Relaxed point defects in La2O3 (P-3m1)

Each is one defect in a periodic cell, named by the atoms that it adds and removes. Nearby atoms may have rearranged, and its site needn't be the most stable one. Unless it was free, the lattice is the bulk crystal's, which may come from another functional.

One O vacancy (La24O35), relaxed in r2SCAN:
59
Lattice="7.8708 0 -6.1262 -3.9354 6.8163 -6.1262 3.9354 6.8163 6.1262" pbc="T T T"
O 3.94 6.82 -12.24
O 1.955 5.673 -8.289
O 5.906 5.669 -8.309
La 3.931 4.552 -7.628
La 1.907 7.929 -7.631
La 5.953 7.914 -7.632
O 5.899 3.403 -6.116
O 3.948 6.744 -6.114
O 7.83 6.78 -6.1
O -0.011 6.865 -6.104
O 5.957 10.266 -6.112
La 7.869 2.274 -4.712
La 3.937 9.09 -4.692
La 3.948 2.275 -4.611
La -1.977 5.695 -4.614
La 1.977 5.685 -4.622
La 5.903 5.676 -4.609
La -0.007 9.092 -4.61
La 7.859 9.098 -4.623
La 5.906 12.503 -4.609
O -0.001 4.548 -3.976
O 1.979 7.96 -3.971
O 5.891 7.96 -3.968
O 3.931 11.35 -3.971
O 5.946 1.167 -3.884
O 3.935 4.536 -3.944
O 7.87 4.491 -3.886
O -2.012 7.978 -3.891
O 7.877 11.369 -3.949
O -0.002 2.273 -2.194
O 3.919 2.276 -2.178
O 1.962 5.687 -2.173
O 5.898 5.696 -2.161
O 9.845 5.688 -2.179
O 0.008 9.084 -2.163
O 3.934 9.09 -2.182
O 7.866 9.09 -2.175
O 1.97 12.501 -2.172
La 1.965 1.134 -1.534
La 0 4.546 -1.535
La 3.939 4.547 -1.501
La 7.875 4.609 -1.506
La 1.985 7.956 -1.527
La 5.892 7.971 -1.525
La 9.832 7.956 -1.533
La 3.926 11.344 -1.526
La -0.005 11.355 -1.499
O 1.959 3.417 0.016
O 5.835 3.438 0.007
O 3.921 6.823 -0.008
O 7.928 6.805 0.018
O 1.972 10.231 -0.012
O 5.906 10.212 -0.01
La 1.959 5.669 1.517
La 5.896 5.668 1.506
La 3.933 9.088 1.49
O 3.927 4.549 2.182
O 5.907 7.95 2.151
O 1.961 7.95 2.154
